Relaxed crystal structures

Fe3Al2B2 (Cmmm), relaxed in r2SCAN:
{"group": "Cmmm", "cell": {"a": 2.891, "b": 17.133, "c": 2.828}, "sites": [["Fe", "2a", 0, 0, 0], ["Fe", "4i", 0, 0.1844, 0], ["Al", "4j", 0, 0.4146, 0.5], ["B", "4j", 0, 0.2789, 0.5]]}

Mn2NiAl2B2 (Cmmm), relaxed in r2SCAN:
{"group": "Cmmm", "cell": {"a": 2.964, "b": 16.671, "c": 2.889}, "sites": [["Ni", "2a", 0, 0, 0], ["Mn", "4i", 0, 0.18, 0], ["Al", "4j", 0, 0.4173, 0.5], ["B", "4j", 0, 0.2787, 0.5]]}

Mo2MnFeB3 (Cmcm), relaxed in r2SCAN:
{"group": "Cmcm", "cell": {"a": 3.127, "b": 8.312, "c": 10.731}, "sites": [["Fe", "4a", 0, 0, 0], ["Mn", "4c", 0, 0.0058, 0.25], ["Mo", "8f", 0, 0.2923, 0.1098], ["B", "4c", 0, 0.711, 0.25], ["B", "8f", 0, 0.5883, 0.1118]]}

Mn2PdAl2B2 (Cmmm), relaxed in r2SCAN:
{"group": "Cmmm", "cell": {"a": 3.001, "b": 17.258, "c": 2.962}, "sites": [["Pd", "2a", 0, 0, 0], ["Mn", "4i", 0, 0.183, 0], ["Al", "4j", 0, 0.41, 0.5], ["B", "4j", 0, 0.2771, 0.5]]}

Fe3Al2B2 (P2/m), relaxed in r2SCAN:
{"group": "P2/m", "cell": {"a": 5.757, "b": 2.811, "c": 8.713, "beta": 100.2}, "sites": [["Fe", "2m", 0.2069, 0, 0.9535], ["Fe", "2m", 0.2827, 0, 0.6568], ["Fe", "2m", 0.8277, 0, 0.7176], ["B", "2n", 0.923, 0.5, 0.8998], ["B", "2n", 0.112, 0.5, 0.7615], ["Al", "2n", 0.5256, 0.5, 0.841], ["Al", "1f", 0, 0.5, 0.5], ["Al", "1h", 0.5, 0.5, 0.5]]}

Mn2NiAl2B2 (P2/m), relaxed in r2SCAN:
{"group": "P2/m", "cell": {"a": 5.731, "b": 2.914, "c": 8.69, "beta": 99.02}, "sites": [["Mn", "2m", 0.032, 0, 0.2113], ["Mn", "2m", 0.2376, 0, 0.5508], ["Ni", "2m", 0.4502, 0, 0.8458], ["Al", "2n", 0.2373, 0.5, 0.009], ["Al", "2n", 0.3946, 0.5, 0.3409], ["B", "2n", 0.0272, 0.5, 0.4021], ["B", "2n", 0.2248, 0.5, 0.7393]]}

MnFeCoAl2B2 (P2/m), relaxed in r2SCAN:
{"group": "P2/m", "cell": {"a": 5.752, "b": 2.811, "c": 8.618, "beta": 98.94}, "sites": [["Fe", "2m", 0.0336, 0, 0.2116], ["Mn", "2m", 0.2317, 0, 0.5513], ["Co", "2m", 0.4477, 0, 0.8451], ["Al", "2n", 0.2353, 0.5, 0.011], ["Al", "2n", 0.3973, 0.5, 0.343], ["B", "2n", 0.0287, 0.5, 0.4006], ["B", "2n", 0.2275, 0.5, 0.74]]}

Mn2NiGa2B2 (P2/m), relaxed in r2SCAN:
{"group": "P2/m", "cell": {"a": 5.685, "b": 3, "c": 8.728, "beta": 98.65}, "sites": [["Mn", "2m", 0.0339, 0, 0.2112], ["Mn", "2m", 0.2404, 0, 0.55], ["Ni", "2m", 0.4502, 0, 0.8457], ["Ga", "2n", 0.2359, 0.5, 0.0085], ["Ga", "2n", 0.3945, 0.5, 0.3408], ["B", "2n", 0.0228, 0.5, 0.4023], ["B", "2n", 0.2271, 0.5, 0.7396]]}
